Relaxed point defects in GaNbP2SO12 (Cc)

Each is one defect in a periodic cell, named by the atoms that it adds and removes. Nearby atoms may have rearranged, and its site needn't be the most stable one. Unless it was free, the lattice is the bulk crystal's, which may come from another functional.

Ge in place of one Ga atom (Ga5GeNb6O72P12S6, charge -1), loosely relaxed in HSE06:
102
Lattice="4.9539 0 -7.3156 -9.8389 0 -7.2246 7.3964 12.8288 -0.0455" pbc="T T T"
O -3.476 1.074 -13.27
P 0.472 5.124 -12.353
O -0.876 5.92 -12.435
O 0.157 3.671 -12.255
P 2.399 8.852 -12.323
S -2.674 0.732 -12.151
O -1.409 1.423 -12.215
O 4.996 12.092 -12.215
O 1.403 9.939 -12.108
O -4.485 3.485 -11.363
O -6.192 1.336 -11.158
O 1.185 5.654 -11.072
Ga -0.098 2.234 -11.03
O 2.56 7.977 -11.047
O -3.363 0.97 -10.873
Ga 0.048 10.583 -10.911
O -1.456 3.225 -10.108
Nb -4.877 2.196 -10.007
O 0.094 8.896 -9.985
Nb 2.52 6.449 -9.876
O -0.288 0.7 -9.848
O 1.113 3.191 -9.817
O 1.547 11.417 -9.824
O -1.222 11.137 -9.618
O -6.126 3.33 -9.155
O 3.158 2.372 -8.963
O 8.515 11.684 -8.986
O 2.63 4.71 -8.864
O 4 7.164 -8.859
O -3.47 2.806 -8.787
S 2.102 3.312 -8.787
P -2.069 3.483 -8.768
P 5.426 7.817 -8.822
O -5.08 0.566 -8.696
O 1.184 7.14 -8.693
P -0.012 8.166 -8.691
P 7.296 12.63 -8.728
S 2.154 11.929 -8.626
O -2.19 4.94 -8.467
O -4.042 6.983 -8.494
O -1.306 7.465 -8.466
O 5.333 9.269 -8.498
O 3.432 11.293 -8.455
P -1.963 11.84 -8.541
O 6.104 11.81 -8.401
O 6.183 7.056 -7.699
O -1.274 2.782 -7.624
O 1.462 3.222 -7.464
O 0.304 9.108 -7.494
O 0.368 0.615 -7.446
Ge 4.851 1.985 -7.393
O 1.295 11.718 -7.446
Ga -2.486 6.447 -7.343
Ga 4.979 10.741 -7.315
O 8.885 7.662 -7.229
O -1.429 11.287 -7.182
O 3.5 0.525 -6.32
Nb 0.049 2.143 -6.313
Nb 7.437 6.376 -6.338
O 3.902 9.576 -6.288
O 4.12 4.204 -6.235
O -3.623 5.412 -6.228
O -0.824 5.987 -6.204
O -2.803 8.011 -6.214
Nb 0.069 10.523 -6.193
O 4.56 12.282 -6.195
O 6.579 10.274 -6.123
O 6.143 5.416 -5.391
O -1.266 1.205 -5.291
O -0.246 3.861 -5.261
O 6.924 8.057 -5.253
O 1.671 9.969 -5.268
O 1.542 1.645 -5.212
S -0.209 5.336 -5.075
P 3.066 9.301 -5.082
O -1.129 9.506 -5.127
P -2.553 0.36 -4.999
P 2.767 0.655 -5.043
P 4.785 4.669 -5.022
O 1.169 5.744 -4.983
S 7.114 9.509 -5.023
O 2.89 7.835 -4.888
O 8.52 9.756 -4.892
O -3.648 1.289 -4.646
O 9.578 12.213 -4.561
O 4.04 5.561 -4.09
O -0.95 5.59 -3.839
O 6.4 9.801 -3.772
O 3.674 9.981 -3.828
O 5.232 12.323 -3.803
Ga 2.459 6.493 -3.623
O 1.09 7.592 -2.855
Nb 4.968 10.837 -2.613
O 1.947 5.022 -2.514
O 3.675 7.37 -2.253
P 2.433 4.101 -1.444
O 4.91 9.19 -1.402
O 6.385 11.382 -1.443
O 0.527 0.503 -1.302
S 4.582 7.759 -1.226
O 1.454 3.106 -0.985
O 2.966 4.966 -0.246

Br in place of one O atom (BrGa6Nb6O71P12S6, charge +1), loosely relaxed in r2SCAN:
102
Lattice="4.9539 0 -7.3156 -9.8389 0 -7.2246 7.3964 12.8288 -0.0455" pbc="T T T"
O -3.187 1.335 -13.705
O -1.008 5.58 -12.535
S -2.606 0.981 -12.428
O 3.562 9.945 -12.421
P 0.493 5.158 -12.315
P 2.387 8.888 -12.341
O -1.551 1.882 -12.053
O 0.589 3.678 -12.067
O 1.082 9.58 -12.122
O 0.498 12.234 -11.986
O -3.709 1.018 -11.391
O 0.981 5.98 -11.094
O 2.804 8.059 -11.08
O -6.316 1.677 -11.002
Ga 0.15 2.239 -10.883
O -4.616 3.768 -10.89
Ga -0.007 10.706 -10.95
Nb -4.687 2.063 -10.003
O -0.873 3.496 -9.853
Nb 2.462 6.573 -9.903
O -0.471 9.13 -9.905
O -0.417 0.722 -9.811
O 1.603 11.002 -9.828
O -1.133 11.83 -9.84
O 1.737 2.566 -9.678
O -3.017 2.468 -9.102
O -5.124 0.364 -8.986
O 8.579 11.775 -9.013
O 2.077 4.833 -8.866
O 4.078 6.981 -8.874
O 1.245 7.602 -8.848
P -1.873 3.497 -8.731
P 5.439 7.748 -8.673
P -0.178 8.26 -8.725
O 5.213 9.226 -8.69
S 2.224 11.723 -8.737
P 7.277 12.615 -8.724
S 2.23 3.38 -8.577
O 3.589 11.289 -8.63
O -2.493 4.827 -8.465
O -1.165 7.167 -8.507
O 3.644 3.132 -8.393
O -3.819 7.277 -8.448
O 6.181 11.672 -8.41
Br -5.657 3.214 -7.846
O 8.753 7.204 -7.576
O 7.014 5.004 -7.493
O 1.465 11.587 -7.492
O 0.291 0.598 -7.416
Ga 4.941 2.089 -7.352
O -1.256 2.902 -7.439
O -0.015 9.13 -7.437
Ga 4.94 10.622 -7.395
O -1.358 11.517 -7.372
O 1.484 3.136 -7.331
Ga -2.435 6.398 -7.323
O 5.944 7.349 -7.25
O 3.658 9.543 -6.45
O 3.698 1.216 -6.227
Nb 0.016 2.075 -6.199
O -3.721 5.555 -6.235
O -0.904 5.633 -6.239
Nb 7.325 6.452 -6.188
O -2.483 8.026 -6.24
O 6.41 9.931 -6.231
Nb -0.022 10.627 -6.245
O 4.603 12.164 -6.24
O 5.055 3.606 -6.127
O -1.395 1.208 -5.26
O 1.493 9.916 -5.263
P 2.938 9.321 -5.151
O 0.274 12.399 -5.159
O 1.479 1.417 -5.103
O 7.584 8.143 -5.139
P -2.605 0.236 -5.02
P 2.929 0.871 -4.988
O -0.027 3.761 -5.026
P 4.884 4.556 -4.991
S -0.323 5.224 -4.978
O 6.033 5.628 -5.04
S 7.129 9.576 -5.035
O 3.567 5.25 -4.899
O 8.295 10.426 -4.927
O 2.848 7.874 -4.786
O -3.819 1.039 -4.686
O 0.897 5.964 -4.747
O 3.59 10.14 -4.002
O -1.27 5.376 -3.853
O 6.287 9.594 -3.833
O 5.3 12.249 -3.834
Ga 2.537 6.362 -3.69
O 2.367 4.662 -2.671
Nb 4.899 10.751 -2.67
O 4.18 6.786 -2.614
O 1.467 7.279 -2.389
O 4.454 9.003 -1.66
O 6.49 11.143 -1.6
S 4.62 7.531 -1.443
P 7.786 12.027 -1.448
O 1.243 2.894 -1.287
P 2.165 4.046 -1.343
O -0.058 0.617 -1.232

Br in place of one O atom (BrGa6Nb6O71P12S6, charge -1), loosely relaxed in r2SCAN:
102
Lattice="4.9539 0 -7.3156 -9.8389 0 -7.2246 7.3964 12.8288 -0.0455" pbc="T T T"
O -3.145 1.323 -13.683
O 3.537 9.939 -12.464
O -1.015 5.574 -12.427
P 2.371 8.878 -12.37
O 5.157 12.383 -12.412
S -2.674 0.993 -12.348
P 0.469 5.156 -12.321
O 1.064 9.562 -12.121
O -1.567 1.847 -11.972
O 0.617 3.684 -12.044
O 0.574 12.264 -11.914
O -3.784 1.061 -11.381
O 1.047 5.987 -11.137
O 2.823 8.057 -11.122
Ga 0.15 2.236 -10.889
Ga -0.002 10.705 -10.94
O -4.672 3.877 -10.771
Nb -4.806 2.2 -9.862
Nb 2.458 6.593 -9.909
O -0.549 9.125 -9.892
O -0.316 0.675 -9.832
O -0.772 3.476 -9.767
O 1.587 10.826 -9.751
O -1.098 11.855 -9.83
O 1.786 2.57 -9.69
O -2.947 2.401 -9.221
O -5.245 0.277 -9.134
O 8.594 11.694 -8.979
O 2.074 4.848 -8.875
O 4.017 7.079 -8.875
O 1.224 7.636 -8.883
S 2.195 11.7 -8.754
P -1.874 3.423 -8.736
P 5.425 7.783 -8.718
P -0.202 8.273 -8.709
O 5.199 9.265 -8.673
P 7.32 12.58 -8.725
S 2.208 3.394 -8.567
O -3.798 7.17 -8.56
O 3.579 11.328 -8.608
O -2.481 4.76 -8.461
O -1.144 7.146 -8.456
O 6.177 11.694 -8.41
O 3.585 3.135 -8.26
Br -5.563 2.971 -7.715
O 7.183 4.967 -7.459
O 1.458 11.602 -7.477
O 0.335 0.573 -7.422
O -1.324 2.801 -7.414
O 1.362 3.183 -7.374
Ga -2.484 6.357 -7.352
O 5.979 7.312 -7.355
O -0.016 9.153 -7.434
Ga 4.938 10.631 -7.382
O -1.354 11.534 -7.372
Ga 5.049 2.113 -7.337
O 3.656 9.55 -6.426
O -3.806 5.55 -6.28
Nb 7.321 6.322 -6.268
O -2.54 8.017 -6.274
O 3.774 1.203 -6.214
Nb 0.029 2.047 -6.201
O -1.055 5.53 -6.207
O 6.434 9.973 -6.249
Nb -0.014 10.669 -6.23
O 4.595 12.168 -6.238
O 5.109 3.572 -6.019
O -1.347 1.147 -5.229
O 1.529 1.402 -5.157
O 7.627 8.176 -5.193
O 1.488 9.918 -5.248
P 2.92 9.281 -5.143
S 7.163 9.562 -5.066
P -2.601 0.232 -5.015
P 3.002 0.899 -4.967
O -0.055 3.727 -5.009
S -0.356 5.192 -4.989
O 5.995 5.67 -5.01
P 4.881 4.573 -4.935
O 3.539 5.232 -4.93
O 0.869 5.955 -4.911
O 8.292 10.473 -4.913
O 2.799 7.824 -4.845
O -3.792 1.08 -4.717
O 3.579 10.049 -3.96
O 6.287 9.597 -3.867
O 3.49 1.765 -3.767
O -1.196 5.385 -3.79
O 5.24 12.231 -3.822
Ga 2.459 6.299 -3.712
O 2.245 4.723 -2.677
Nb 4.929 10.694 -2.675
O 4.108 6.865 -2.643
O 1.353 7.407 -2.555
O 4.57 9.002 -1.613
O 6.519 11.146 -1.622
P 1.228 4.492 -1.517
S 4.638 7.504 -1.459
P 7.801 12.045 -1.452
O 1.234 2.963 -1.265
O -0.06 0.625 -1.233
O 3.881 7.212 -0.246

Br in place of one O atom (BrGa6Nb6O71P12S6, atomic moments summing to 0.9 μB), loosely relaxed in r2SCAN:
102
Lattice="4.9539 0 -7.3156 -9.8389 0 -7.2246 7.3964 12.8288 -0.0455" pbc="T T T"
O -3.174 1.328 -13.711
O -1.021 5.584 -12.529
S -2.622 0.973 -12.414
P 2.388 8.888 -12.351
O 3.55 9.95 -12.418
P 0.479 5.17 -12.313
O -1.544 1.87 -12.058
O 0.593 3.691 -12.065
O 1.067 9.553 -12.136
O 0.512 12.225 -11.993
O -3.673 0.942 -11.378
O 0.971 5.99 -11.088
O 2.803 8.057 -11.087
Ga 0.118 2.239 -10.905
Ga 0.011 10.706 -10.945
O -4.643 3.882 -10.837
Nb -4.708 2.06 -9.95
Nb 2.458 6.581 -9.904
O -0.488 9.125 -9.898
O -0.403 0.716 -9.821
O -0.866 3.498 -9.846
O 1.618 10.919 -9.834
O -1.12 11.84 -9.843
O 1.74 2.567 -9.681
O -3.004 2.452 -9.07
O 8.587 11.778 -9.01
O -5.283 0.309 -8.916
O 2.087 4.832 -8.866
O 4.084 6.99 -8.891
O 1.242 7.609 -8.849
P -1.882 3.485 -8.733
P 5.447 7.762 -8.691
P -0.19 8.255 -8.717
O 5.203 9.238 -8.716
O 3.594 11.315 -8.653
S 2.203 11.69 -8.747
P 7.281 12.615 -8.729
S 2.241 3.374 -8.582
O -2.491 4.82 -8.451
O -1.16 7.141 -8.523
O -3.81 7.295 -8.451
O 3.652 3.126 -8.391
O 6.189 11.665 -8.421
Br -5.676 3.236 -7.796
O 8.76 7.206 -7.592
O 6.991 5.03 -7.499
O 1.483 11.425 -7.489
O 0.286 0.597 -7.42
O -1.235 2.916 -7.434
O -0.049 9.096 -7.418
Ga 4.923 10.634 -7.418
O -1.35 11.511 -7.38
Ga 4.979 2.094 -7.32
O 1.495 3.138 -7.333
Ga -2.434 6.391 -7.332
O 5.94 7.382 -7.264
O 3.652 9.552 -6.451
O 3.708 1.215 -6.226
Nb 0.028 2.081 -6.202
O -3.729 5.58 -6.225
O -0.909 5.62 -6.236
Nb 7.298 6.455 -6.187
O -2.471 8.018 -6.244
O 6.408 9.956 -6.237
Nb -0.009 10.629 -6.239
O 4.612 12.173 -6.247
O 5.065 3.605 -6.104
O -1.388 1.214 -5.261
O 7.596 8.167 -5.156
O 1.483 9.885 -5.236
O 0.315 12.395 -5.212
O 1.486 1.399 -5.124
O 6.009 5.665 -5.061
P 2.938 9.317 -5.149
P -2.6 0.247 -5.027
P 2.951 0.871 -4.977
O -0.012 3.764 -5.014
S -0.329 5.222 -4.973
S 7.131 9.589 -5.045
P 4.872 4.545 -4.95
O 3.549 5.261 -4.95
O 8.29 10.447 -4.922
O 2.869 7.87 -4.787
O -3.812 1.051 -4.694
O 0.881 5.976 -4.736
O 3.592 10.144 -4.006
O -1.281 5.367 -3.851
O 3.5 1.676 -3.769
O 6.284 9.603 -3.842
O 5.296 12.256 -3.839
Ga 2.558 6.345 -3.704
O 2.372 4.673 -2.665
Nb 4.907 10.753 -2.674
O 4.2 6.807 -2.632
O 1.476 7.289 -2.404
O 4.463 9.015 -1.658
O 6.495 11.158 -1.61
S 4.626 7.537 -1.449
P 7.799 12.036 -1.449
O 1.243 2.914 -1.287
P 2.185 4.051 -1.336
O -0.048 0.623 -1.226

Br in place of one O atom (BrGa6Nb6O71P12S6, charge +1), loosely relaxed in HSE06:
102
Lattice="4.9539 0 -7.3156 -9.8389 0 -7.2246 7.3964 12.8288 -0.0455" pbc="T T T"
O -3.211 1.348 -13.665
O -0.984 5.667 -12.546
S -2.611 0.952 -12.422
O 3.617 9.881 -12.444
P 0.488 5.157 -12.328
P 2.4 8.881 -12.335
O -1.517 1.803 -12.077
O 0.485 3.684 -12.078
O 1.137 9.639 -12.125
O 0.428 12.243 -12.002
O -3.663 1.007 -11.35
O 1.019 5.951 -11.11
O 2.781 8.056 -11.065
O -6.294 1.645 -11.012
Ga 0.15 2.219 -10.906
O -4.627 3.735 -10.923
Ga 0.018 10.704 -10.948
Nb -4.68 2.061 -10.028
Nb 2.468 6.553 -9.915
O -0.393 9.109 -9.92
O -0.335 0.675 -9.838
O 1.755 2.592 -9.759
O -0.87 3.413 -9.817
O 1.623 11.063 -9.844
O -1.104 11.792 -9.815
O -3.058 2.495 -9.09
O -5.069 0.378 -8.984
O 2.122 4.811 -8.888
O 4.058 6.962 -8.878
O 8.598 11.755 -8.93
O 1.237 7.528 -8.849
P -1.879 3.477 -8.713
P 5.409 7.738 -8.666
P -0.15 8.249 -8.728
O 5.158 9.207 -8.65
S 2.214 11.752 -8.73
P 7.281 12.592 -8.722
S 2.215 3.357 -8.622
O 3.54 11.264 -8.55
O -2.431 4.836 -8.472
O -1.195 7.226 -8.489
O 6.165 11.657 -8.465
O 3.599 3.055 -8.394
O -3.858 7.221 -8.425
Br -5.697 3.153 -7.878
O 8.725 7.296 -7.557
O 7.095 5.002 -7.468
O 0.058 9.138 -7.462
O 1.394 11.648 -7.53
O 0.221 0.589 -7.401
Ga 4.935 2.081 -7.353
O -1.309 2.873 -7.405
O 1.411 3.11 -7.427
Ga 4.963 10.629 -7.381
O -1.387 11.456 -7.364
Ga -2.437 6.394 -7.319
O 5.937 7.31 -7.263
O 3.753 9.573 -6.335
O 6.501 9.97 -6.296
Nb -0.013 10.605 -6.268
O 3.73 1.172 -6.231
Nb 0.002 2.075 -6.207
O 4.977 3.637 -6.154
O -3.695 5.494 -6.242
O -0.88 5.672 -6.233
Nb 7.321 6.463 -6.183
O -2.53 8.003 -6.219
O 4.683 12.191 -6.239
O 1.522 9.97 -5.298
O -1.344 1.205 -5.2
O 1.506 1.469 -5.155
O 0.219 12.369 -5.19
O -0.044 3.768 -5.072
O 6.058 5.597 -5.054
O 7.503 8.153 -5.127
P 2.942 9.346 -5.1
S 7.12 9.597 -5.057
P -2.586 0.262 -5.016
P 2.93 0.871 -5.005
P 4.874 4.567 -4.998
S -0.312 5.224 -4.99
O 3.589 5.299 -4.857
O 8.303 10.388 -4.886
O -3.796 1.089 -4.756
O 2.797 7.901 -4.77
O 0.917 5.924 -4.744
O -1.248 5.38 -3.868
O 6.212 9.675 -3.92
O 3.531 10.137 -3.901
O 5.217 12.276 -3.799
Ga 2.523 6.391 -3.673
O 2.36 4.684 -2.651
O 4.135 6.865 -2.582
Nb 4.883 10.771 -2.648
O 1.419 7.304 -2.408
O 4.545 9.037 -1.626
O 6.488 11.163 -1.636
S 4.61 7.568 -1.413
P 7.801 12.005 -1.445
O 1.21 2.941 -1.263
P 2.174 4.052 -1.332
O 0.006 0.603 -1.227

Br in place of one O atom (BrGa6Nb6O71P12S6, atomic moments summing to 0.9 μB), relaxed in HSE06:
102
Lattice="4.9539 0 -7.3156 -9.8389 0 -7.2246 7.3964 12.8288 -0.0455" pbc="T T T"
O -3.231 1.36 -13.628
O -1.005 5.673 -12.543
S -2.63 0.937 -12.389
O 3.592 9.885 -12.442
P 0.464 5.166 -12.326
P 2.397 8.866 -12.347
O -1.529 1.798 -12.059
O 0.47 3.692 -12.077
O 1.111 9.586 -12.134
O 0.459 12.226 -12.015
O -3.619 0.884 -11.304
O 1.005 5.946 -11.102
O 2.779 8.03 -11.082
O -6.312 1.647 -11.029
Ga 0.106 2.219 -10.919
O -4.611 3.827 -10.908
Ga 0.042 10.7 -10.946
Nb -4.706 2.039 -9.973
Nb 2.463 6.545 -9.914
O -0.413 9.112 -9.893
O 1.661 10.976 -9.854
O -0.321 0.66 -9.847
O 1.731 2.598 -9.76
O -0.886 3.411 -9.808
O -1.077 11.807 -9.824
O -3.049 2.454 -9.032
O -5.291 0.333 -8.891
O 2.14 4.804 -8.885
O 4.059 6.972 -8.891
O 1.235 7.527 -8.851
O 8.622 11.762 -8.924
P -1.9 3.454 -8.704
P 5.408 7.76 -8.688
P -0.164 8.233 -8.715
O 5.131 9.226 -8.675
S 2.202 11.719 -8.737
P 7.296 12.588 -8.725
S 2.228 3.344 -8.629
O 3.583 11.362 -8.598
O -2.45 4.815 -8.457
O -1.188 7.178 -8.509
O 6.194 11.638 -8.469
O 3.609 3.024 -8.427
O -3.85 7.217 -8.438
Br -5.695 3.229 -7.843
O 8.741 7.309 -7.563
O 7.06 5.055 -7.49
O 1.448 11.427 -7.517
O 0.218 0.592 -7.409
O -1.279 2.89 -7.393
O 1.441 3.106 -7.419
O 0.016 9.076 -7.421
Ga 4.939 10.655 -7.404
O -1.357 11.455 -7.379
Ga 4.962 2.101 -7.319
Ga -2.443 6.375 -7.33
O 5.936 7.36 -7.282
O 3.72 1.171 -6.251
O 3.712 9.621 -6.349
O 6.481 9.989 -6.291
Nb -0.002 10.598 -6.258
O 4.696 12.219 -6.25
Nb 0.019 2.077 -6.206
O 4.965 3.663 -6.167
O -3.711 5.515 -6.232
O -0.898 5.646 -6.227
Nb 7.292 6.472 -6.19
O -2.514 7.992 -6.233
O 0.272 12.367 -5.256
O -1.341 1.226 -5.196
O 1.505 1.435 -5.169
O 1.496 9.93 -5.244
O -0.008 3.774 -5.057
O 6.029 5.646 -5.093
O 7.509 8.172 -5.141
P 2.938 9.354 -5.095
S 7.121 9.609 -5.065
P -2.585 0.285 -5.023
P 2.949 0.862 -5.006
P 4.868 4.554 -4.969
S -0.312 5.224 -4.985
O 3.579 5.313 -4.891
O 8.304 10.402 -4.892
O -3.795 1.111 -4.765
O 0.899 5.957 -4.75
O 2.84 7.903 -4.78
O -1.248 5.366 -3.861
O 6.223 9.684 -3.916
O 3.543 10.144 -3.902
O 5.211 12.293 -3.807
Ga 2.538 6.382 -3.69
Nb 4.906 10.784 -2.652
O 2.353 4.701 -2.65
O 4.132 6.891 -2.59
O 1.418 7.328 -2.43
O 4.573 9.05 -1.624
O 6.514 11.191 -1.648
S 4.619 7.576 -1.417
P 7.834 12.025 -1.448
P 2.196 4.068 -1.325
O 0.045 0.621 -1.217
O 1.231 2.958 -1.25

Br in place of one O atom (BrGa6Nb6O71P12S6, charge -1), loosely relaxed in HSE06:
102
Lattice="4.9539 0 -7.3156 -9.8389 0 -7.2246 7.3964 12.8288 -0.0455" pbc="T T T"
O -3.177 1.337 -13.631
O -0.995 5.659 -12.463
O 3.599 9.85 -12.477
P 2.376 8.864 -12.375
O 5.11 12.346 -12.442
S -2.679 0.955 -12.333
P 0.457 5.156 -12.323
O 0.502 3.683 -12.065
O 1.115 9.623 -12.145
O -1.547 1.764 -11.977
O 0.495 12.28 -11.923
O -3.733 1.027 -11.324
O 1.042 5.936 -11.114
O 2.757 8.035 -11.115
Ga 0.141 2.22 -10.907
Ga 0.018 10.698 -10.944
O -4.653 3.84 -10.817
Nb -4.799 2.192 -9.87
Nb 2.457 6.56 -9.921
O -0.457 9.078 -9.931
O -0.244 0.651 -9.834
O 1.79 2.626 -9.771
O -0.789 3.424 -9.757
O 1.606 10.877 -9.76
O -1.075 11.789 -9.789
O -2.976 2.428 -9.184
O -5.194 0.291 -9.111
O 2.147 4.837 -8.877
O 4.007 7.054 -8.902
O 1.219 7.542 -8.864
O 8.609 11.68 -8.917
P -1.875 3.419 -8.72
P 5.398 7.775 -8.7
P -0.176 8.248 -8.723
S 2.184 11.72 -8.737
P 7.322 12.561 -8.717
S 2.207 3.379 -8.61
O 5.141 9.245 -8.641
O -2.443 4.774 -8.471
O -3.837 7.121 -8.525
O -1.181 7.189 -8.46
O 3.532 11.306 -8.517
O 6.166 11.674 -8.467
O 3.552 3.048 -8.285
Br -5.605 2.972 -7.779
O 1.322 3.162 -7.463
O 7.207 5.007 -7.471
O 8.813 7.3 -7.538
O 0.038 9.149 -7.474
O 1.384 11.639 -7.507
O 0.269 0.56 -7.399
O -1.339 2.805 -7.392
Ga 4.964 10.638 -7.365
Ga 5.048 2.11 -7.338
Ga -2.477 6.346 -7.348
O 5.944 7.297 -7.341
O -1.393 11.467 -7.347
O -3.75 5.512 -6.25
O -0.977 5.596 -6.252
Nb 7.319 6.34 -6.276
O -2.577 7.993 -6.264
O 3.747 9.567 -6.318
O 6.515 9.998 -6.308
Nb -0.008 10.638 -6.251
O 3.811 1.167 -6.213
Nb 0.024 2.058 -6.214
O 4.689 12.199 -6.233
O 5.026 3.615 -6.058
O 1.511 9.935 -5.292
O -1.304 1.173 -5.178
O 1.556 1.469 -5.213
O 7.542 8.17 -5.173
O -0.042 3.762 -5.066
P 2.931 9.299 -5.094
S 7.146 9.57 -5.085
P -2.574 0.266 -5.008
P 3.001 0.904 -4.987
S -0.34 5.216 -5.021
O 6.022 5.647 -5.029
P 4.878 4.587 -4.945
O 3.569 5.291 -4.878
O 0.873 5.967 -4.875
O 8.298 10.419 -4.881
O -3.766 1.122 -4.763
O 2.782 7.849 -4.801
O -1.224 5.396 -3.865
O 6.213 9.664 -3.948
O 3.521 10.065 -3.878
O 3.519 1.741 -3.785
O 5.181 12.26 -3.794
Ga 2.456 6.317 -3.672
O 2.207 4.739 -2.67
Nb 4.913 10.719 -2.666
O 4.072 6.896 -2.59
O 1.345 7.42 -2.521
O 6.511 11.158 -1.651
O 4.641 9.013 -1.617
P 1.201 4.506 -1.514
S 4.632 7.531 -1.431
P 7.812 12.014 -1.435
O 0.005 0.606 -1.222
O 1.227 2.987 -1.233

Te in place of one Nb atom (Ga6Nb5O72P12S6Te, charge +1), loosely relaxed in r2SCAN:
102
Lattice="4.9539 0 -7.3156 -9.8389 0 -7.2246 7.3964 12.8288 -0.0455" pbc="T T T"
O -3.651 1.267 -13.228
P 0.508 5.023 -12.382
O -0.91 5.691 -12.444
P 2.319 8.856 -12.36
O 4.856 12.225 -12.254
S -2.81 0.845 -12.153
O -1.59 1.596 -12.104
O 0.364 3.553 -12.145
O 1.259 9.847 -12.048
O 0.47 12.359 -11.965
O 1.218 5.71 -11.182
O -4.261 3.602 -11.108
O 2.707 8.022 -11.105
Ga -0.013 10.786 -10.968
Ga -0.004 2.144 -10.931
O -3.605 0.937 -10.812
O -1.34 3.212 -10.065
Te -4.833 2.239 -9.909
Nb 2.503 6.507 -9.914
O -0.324 9.169 -9.948
O -0.401 0.626 -9.807
O 1.473 2.751 -9.682
O 1.508 11.405 -9.704
O 8.579 11.668 -9.033
O -5.929 3.371 -8.863
O 1.133 7.398 -8.93
P -2.009 3.466 -8.755
O 2.26 4.837 -8.765
O 4.023 7.067 -8.827
P 5.424 7.774 -8.787
O -5.297 0.763 -8.695
O -3.427 2.679 -8.717
P -0.117 8.316 -8.737
P 7.329 12.557 -8.703
O 3.566 2.869 -8.584
S 2.201 3.358 -8.59
O -3.833 7.028 -8.632
O 5.223 9.252 -8.633
O 3.583 11.648 -8.595
S 2.194 12.023 -8.606
O -2.202 4.914 -8.484
O -1.276 7.483 -8.346
O 6.217 11.677 -8.285
O -1.272 2.758 -7.595
O 6.155 7.172 -7.541
O 0.346 9.215 -7.543
O 0.425 0.585 -7.443
Ga 4.943 2.134 -7.383
O 8.94 7.294 -7.44
Ga 4.91 10.649 -7.371
O -1.256 11.434 -7.435
O 1.518 3.152 -7.298
Ga -2.501 6.419 -7.312
O 1.528 11.822 -7.317
O 3.614 9.534 -6.51
O 3.574 1.354 -6.267
Nb -0.001 2.059 -6.262
O 4.906 3.742 -6.321
O -3.723 5.309 -6.35
Nb 7.451 6.358 -6.29
O -2.935 7.961 -6.201
O 6.35 9.923 -6.153
Nb 0.056 10.585 -6.244
O 4.53 12.108 -6.173
O -0.976 5.923 -6.103
O -1.379 1.136 -5.337
O -1.291 9.638 -5.317
O -0.309 3.784 -5.212
O 6.059 5.597 -5.172
O 7.505 8.072 -5.176
P 2.977 9.252 -5.175
O 1.552 9.924 -5.194
P 4.943 4.521 -5.051
P -2.602 0.207 -4.993
P 2.879 0.981 -5.009
O 1.429 1.539 -5.03
S -0.294 5.262 -5.012
O 1.079 5.715 -4.98
S 7.173 9.524 -5.041
O 8.402 10.301 -5.04
O 2.873 7.786 -4.889
O -3.77 1.045 -4.624
O 3.66 5.111 -4.608
O 3.725 9.99 -4.024
O 3.495 1.826 -3.772
O 6.464 9.631 -3.753
O 5.331 12.235 -3.812
O -0.972 5.476 -3.723
Ga 2.438 6.327 -3.694
O 1.217 7.449 -2.734
Nb 4.971 10.704 -2.675
O 8.592 11.808 -2.698
O 1.995 4.787 -2.547
O 3.937 6.85 -2.495
O 4.645 8.983 -1.616
O 6.477 11.163 -1.517
P 2.409 3.925 -1.402
S 4.645 7.506 -1.423
P 7.802 11.999 -1.437
O 0.035 0.593 -1.15
O 1.51 2.776 -1.087
O 2.641 4.794 -0.13
